Relaxed structures: P21/m MoTe2(001) on Pm-3m CsHgF3(110)

4 cells of MoTe2(001) on 3 of CsHgF3(110), with [100] along [1-10]; the film is strained by +2.1% and −1.9% in the plane and +0.4% along its normal. The learned potential PET-MAD placed the film on the substrate, for up to three pairs of terminations. DFT then relaxed up to 6 Å on each side of the interface, with the rest of the substrate held and the rest of the film rigid, and the same atoms of each slab alone.

The interface (21 Cs, 63 F, 21 Hg, 16 Mo and 32 Te atoms), relaxed in r2SCAN+rVV10:
153
Lattice="0 6.4665 0 -13.7176 0 0 0 0 48" pbc="T T F"
F -11.434 4.933 6.547
F -6.861 4.933 6.547
F -2.289 4.933 6.547
Hg -11.43 3.244 7.77
Hg -6.857 3.244 7.77
Hg -2.285 3.244 7.77
Cs -9.147 6.312 7.833
Cs -4.574 6.312 7.833
Cs -0.002 6.312 7.833
F -13.715 2.889 7.86
F -9.143 2.889 7.86
F -4.57 2.889 7.86
F -11.43 1.606 9.181
F -6.858 1.606 9.181
F -2.285 1.606 9.181
F -11.436 4.86 9.565
F -6.863 4.86 9.565
F -2.291 4.86 9.565
F -13.713 0.113 11.021
Hg -11.428 0.057 11.026
F -9.14 0.113 11.021
Hg -6.856 0.057 11.026
F -4.568 0.113 11.021
Hg -2.283 0.057 11.026
Cs -13.716 3.266 11.018
Cs -9.143 3.266 11.018
Cs -4.571 3.266 11.018
F -11.431 1.617 12.636
F -6.859 1.617 12.636
F -2.286 1.617 12.636
F -11.431 4.85 12.636
F -6.859 4.85 12.636
F -2.286 4.85 12.636
Cs -9.145 0 14.253
Cs -4.572 0 14.253
Cs 0 0 14.253
Hg -11.431 3.233 14.253
F -9.145 3.233 14.253
Hg -6.859 3.233 14.253
F -4.572 3.233 14.253
Hg -2.286 3.233 14.253
F 0 3.233 14.253
F -11.431 1.617 15.869
F -6.859 1.617 15.869
F -2.286 1.617 15.869
F -11.431 4.85 15.869
F -6.859 4.85 15.869
F -2.286 4.85 15.869
Hg -11.431 0 17.486
F -9.145 0 17.486
Hg -6.859 0 17.486
F -4.572 0 17.486
Hg -2.286 0 17.486
F 0 0 17.486
Cs -9.145 3.233 17.486
Cs -4.572 3.233 17.486
Cs 0 3.233 17.486
F -11.431 1.617 19.102
F -6.859 1.617 19.102
F -2.286 1.617 19.102
F -11.431 4.85 19.102
F -6.859 4.85 19.102
F -2.286 4.85 19.102
Cs -9.145 0 20.719
Cs -4.572 0 20.719
Cs 0 0 20.719
Hg -11.431 3.233 20.719
F -9.145 3.233 20.719
Hg -6.859 3.233 20.719
F -4.572 3.233 20.719
Hg -2.286 3.233 20.719
F 0 3.233 20.719
F -11.431 1.617 22.336
F -6.859 1.617 22.336
F -2.286 1.617 22.336
F -11.431 4.85 22.336
F -6.859 4.85 22.336
F -2.286 4.85 22.336
Hg -11.433 0.035 23.935
Hg -6.861 0.043 23.949
Hg -2.287 0.044 23.946
F -9.156 0.105 23.94
F -4.572 0.084 23.903
Cs -9.12 3.255 23.924
Cs -4.581 3.253 23.933
Cs -0.019 3.259 23.92
F -13.712 0.115 23.961
F -11.434 4.812 25.386
F -6.867 4.817 25.412
F -2.282 4.817 25.402
F -6.855 1.605 25.699
F -2.303 1.587 25.736
F -11.434 1.526 25.808
F -9.089 2.992 27.041
F -0.047 2.995 27.015
Cs -4.589 6.385 27.006
F -4.595 2.996 27.089
Hg -11.431 3.197 27.141
Cs -9.117 6.345 27.051
Cs -0.026 6.332 27.075
Hg -6.851 3.268 27.227
Hg -2.308 3.251 27.2
F -11.412 4.893 28.344
F -2.374 5.041 28.383
F -6.808 5.096 28.411
Te -9.937 2.78 30.444
Te -6.495 2.76 30.404
Te -3.008 2.764 30.414
Te -13.311 2.79 30.454
Te -8.228 5.996 31.015
Te -4.75 5.99 30.99
Te -1.286 6.002 31.037
Te -11.628 6.013 31.075
Mo -4.758 3.465 32.328
Mo -11.618 3.482 32.423
Mo -8.194 3.469 32.365
Mo -1.323 3.474 32.388
Mo -6.485 1.111 32.537
Mo -9.915 1.144 32.608
Mo -3.027 1.118 32.553
Mo -13.323 1.154 32.625
Te -9.887 5.079 33.943
Te -6.464 5.072 33.892
Te -3.058 5.074 33.904
Te -13.341 5.082 33.956
Te -8.164 1.828 34.523
Te -4.764 1.827 34.485
Te -1.353 1.83 34.546
Te -11.611 1.831 34.58
Te -11.619 5.471 37.537
Te -8.19 5.471 37.537
Te -4.761 5.471 37.537
Te -1.331 5.471 37.537
Te -13.333 2.262 38.146
Te -9.904 2.262 38.146
Te -6.475 2.262 38.146
Te -3.045 2.262 38.146
Mo -13.334 4.774 39.49
Mo -9.905 4.774 39.49
Mo -6.476 4.774 39.49
Mo -3.046 4.774 39.49
Mo -11.616 0.64 39.681
Mo -8.187 0.64 39.681
Mo -4.758 0.64 39.681
Mo -1.328 0.64 39.681
Te -11.618 3.156 41.053
Te -8.189 3.156 41.053
Te -4.759 3.156 41.053
Te -1.33 3.156 41.053
Te -13.331 6.406 41.634
Te -9.901 6.406 41.634
Te -6.472 6.406 41.634
Te -3.042 6.406 41.634

The strained slab of P21/m MoTe2(001) alone (16 Mo and 32 Te atoms), relaxed in r2SCAN+rVV10:
48
Lattice="0 6.4665 0 -13.7176 0 0 0 0 25.6" pbc="T T F"
Te -13.336 2.736 7.241
Te -9.906 2.737 7.242
Te -6.477 2.736 7.241
Te -3.047 2.738 7.243
Te -11.621 5.928 7.813
Te -8.192 5.928 7.816
Te -4.763 5.928 7.814
Te -1.333 5.928 7.816
Mo -11.622 3.413 9.191
Mo -8.19 3.413 9.192
Mo -4.763 3.413 9.192
Mo -1.331 3.413 9.192
Mo -13.332 1.064 9.376
Mo -9.909 1.065 9.376
Mo -6.474 1.064 9.376
Mo -3.05 1.064 9.377
Te -13.334 5.013 10.731
Te -9.906 5.012 10.73
Te -6.476 5.012 10.731
Te -3.047 5.012 10.73
Te -11.621 1.759 11.328
Te -8.192 1.757 11.326
Te -4.762 1.758 11.328
Te -1.333 1.756 11.326
Te -11.621 5.623 14.215
Te -8.192 5.623 14.215
Te -4.763 5.623 14.215
Te -1.333 5.623 14.215
Te -13.336 2.414 14.824
Te -9.906 2.414 14.824
Te -6.477 2.414 14.824
Te -3.047 2.414 14.824
Mo -13.337 4.926 16.168
Mo -9.907 4.926 16.168
Mo -6.478 4.926 16.168
Mo -3.048 4.926 16.168
Mo -11.618 0.792 16.359
Mo -8.189 0.792 16.359
Mo -4.76 0.792 16.359
Mo -1.33 0.792 16.359
Te -11.62 3.308 17.731
Te -8.191 3.308 17.731
Te -4.761 3.308 17.731
Te -1.332 3.308 17.731
Te -13.333 0.091 18.312
Te -9.903 0.091 18.312
Te -6.474 0.091 18.312
Te -3.045 0.091 18.312

The interface (21 Cs, 63 F, 21 Hg, 16 Mo and 32 Te atoms), relaxed in r2SCAN+rVV10:
153
Lattice="0 6.4665 0 -13.7176 0 0 0 0 48" pbc="T T F"
F -11.434 4.933 6.567
F -6.861 4.933 6.567
F -2.289 4.933 6.567
Hg -11.43 3.244 7.79
Hg -6.857 3.244 7.79
Hg -2.285 3.244 7.79
F -13.715 2.889 7.88
F -9.143 2.889 7.88
F -4.57 2.889 7.88
Cs -9.147 6.312 7.853
Cs -4.574 6.312 7.853
Cs -0.002 6.312 7.853
F -11.43 1.606 9.201
F -6.858 1.606 9.201
F -2.285 1.606 9.201
F -11.436 4.86 9.585
F -6.863 4.86 9.585
F -2.291 4.86 9.585
F -13.713 0.113 11.04
Hg -11.428 0.057 11.046
F -9.14 0.113 11.04
Hg -6.856 0.057 11.046
F -4.568 0.113 11.04
Hg -2.283 0.057 11.046
Cs -13.716 3.266 11.038
Cs -9.143 3.266 11.038
Cs -4.571 3.266 11.038
F -11.431 1.617 12.656
F -6.859 1.617 12.656
F -2.286 1.617 12.656
F -11.431 4.85 12.656
F -6.859 4.85 12.656
F -2.286 4.85 12.656
Cs -9.145 0 14.272
Cs -4.572 0 14.272
Cs 0 0 14.272
Hg -11.431 3.233 14.272
F -9.145 3.233 14.272
Hg -6.859 3.233 14.272
F -4.572 3.233 14.272
Hg -2.286 3.233 14.272
F 0 3.233 14.272
F -11.431 1.617 15.889
F -6.859 1.617 15.889
F -2.286 1.617 15.889
F -11.431 4.85 15.889
F -6.859 4.85 15.889
F -2.286 4.85 15.889
Hg -11.431 0 17.506
F -9.145 0 17.506
Hg -6.859 0 17.506
F -4.572 0 17.506
Hg -2.286 0 17.506
F 0 0 17.506
Cs -9.145 3.233 17.506
Cs -4.572 3.233 17.506
Cs 0 3.233 17.506
F -11.431 1.617 19.122
F -6.859 1.617 19.122
F -2.286 1.617 19.122
F -11.431 4.85 19.122
F -6.859 4.85 19.122
F -2.286 4.85 19.122
Cs -9.145 0 20.739
Cs -4.572 0 20.739
Cs 0 0 20.739
Hg -11.431 3.233 20.739
F -9.145 3.233 20.739
Hg -6.859 3.233 20.739
F -4.572 3.233 20.739
Hg -2.286 3.233 20.739
F 0 3.233 20.739
F -11.431 1.617 22.355
F -6.859 1.617 22.355
F -2.286 1.617 22.355
F -11.431 4.85 22.355
F -6.859 4.85 22.355
F -2.286 4.85 22.355
Cs -4.536 3.239 23.926
Cs -0.036 3.236 23.925
Cs -9.141 3.287 23.869
Hg -11.435 0.037 23.952
Hg -6.851 0.037 23.954
F -4.568 0.041 23.966
F -0.001 0.047 23.968
F -9.144 0.156 23.962
Hg -2.284 6.462 23.982
F -11.464 4.798 25.394
F -6.821 4.797 25.401
F -2.282 4.809 25.612
F -2.287 1.499 25.713
F -11.609 1.56 25.809
F -6.671 1.564 25.806
F -9.138 2.905 26.875
Cs -4.551 6.328 27.049
Cs -0.013 6.327 27.049
Cs -9.138 6.363 26.968
Hg -11.415 3.22 27.182
Hg -6.868 3.222 27.188
F -4.433 3.206 27.214
F -0.138 3.197 27.211
Hg -2.284 3.208 27.346
F -11.322 4.995 28.325
F -6.953 5.001 28.331
F -2.262 5.426 29.055
Te -10.841 2.247 30.255
Te -3.961 2.244 30.324
Te -0.542 2.244 30.331
Te -7.386 2.251 30.252
Te -9.115 5.463 30.837
Te -12.546 5.461 30.902
Te -5.683 5.463 30.896
Te -2.256 5.403 31.206
Mo -12.503 2.959 32.245
Mo -9.112 2.962 32.19
Mo -5.721 2.963 32.238
Mo -2.255 2.894 32.301
Mo -10.822 0.581 32.381
Mo -7.408 0.584 32.376
Mo -3.98 0.6 32.461
Mo -0.526 0.598 32.465
Te -3.991 4.536 33.786
Te -0.517 4.532 33.787
Te -10.798 4.564 33.764
Te -7.426 4.565 33.756
Te -9.113 1.291 34.331
Te -12.504 1.288 34.382
Te -5.725 1.292 34.374
Te -2.255 1.264 34.438
Te -12.536 3.97 37.401
Te -9.107 3.97 37.401
Te -5.677 3.97 37.401
Te -2.248 3.97 37.401
Te -10.828 0.759 38.011
Te -7.399 0.759 38.011
Te -3.97 0.759 38.011
Te -0.54 0.759 38.011
Mo -10.824 3.276 39.355
Mo -7.394 3.276 39.355
Mo -3.965 3.276 39.355
Mo -0.535 3.276 39.355
Mo -12.536 5.61 39.547
Mo -9.106 5.61 39.547
Mo -5.677 5.61 39.547
Mo -2.248 5.61 39.547
Te -12.537 1.654 40.916
Te -9.108 1.654 40.916
Te -5.679 1.654 40.916
Te -2.249 1.654 40.916
Te -10.822 4.905 41.499
Te -7.393 4.905 41.499
Te -3.963 4.905 41.499
Te -0.534 4.905 41.499

The strained slab of P21/m MoTe2(001) alone (16 Mo and 32 Te atoms), relaxed in r2SCAN+rVV10:
48
Lattice="0 6.4665 0 -13.7176 0 0 0 0 25.6" pbc="T T F"
Te -10.812 2.215 7.244
Te -7.382 2.215 7.245
Te -3.954 2.214 7.244
Te -0.523 2.215 7.245
Te -12.527 5.389 7.814
Te -9.098 5.388 7.81
Te -5.669 5.389 7.815
Te -2.239 5.388 7.81
Mo -12.525 2.882 9.199
Mo -9.098 2.882 9.199
Mo -5.667 2.881 9.2
Mo -2.239 2.882 9.199
Mo -10.807 0.531 9.367
Mo -7.387 0.531 9.367
Mo -3.948 0.531 9.367
Mo -0.528 0.531 9.367
Te -10.811 4.492 10.735
Te -7.382 4.492 10.734
Te -3.952 4.492 10.735
Te -0.523 4.492 10.734
Te -12.527 1.191 11.322
Te -9.097 1.195 11.327
Te -5.668 1.191 11.322
Te -2.238 1.195 11.327
Te -12.52 3.835 14.213
Te -9.091 3.835 14.213
Te -5.661 3.835 14.213
Te -2.232 3.835 14.213
Te -10.813 0.624 14.824
Te -7.383 0.624 14.824
Te -3.954 0.624 14.824
Te -0.524 0.624 14.824
Mo -10.808 3.141 16.167
Mo -7.378 3.141 16.167
Mo -3.949 3.141 16.167
Mo -0.52 3.141 16.167
Mo -12.52 5.475 16.36
Mo -9.09 5.475 16.36
Mo -5.661 5.475 16.36
Mo -2.232 5.475 16.36
Te -12.521 1.519 17.728
Te -9.092 1.519 17.728
Te -5.663 1.519 17.728
Te -2.233 1.519 17.728
Te -10.806 4.769 18.311
Te -7.377 4.769 18.311
Te -3.948 4.769 18.311
Te -0.518 4.769 18.311
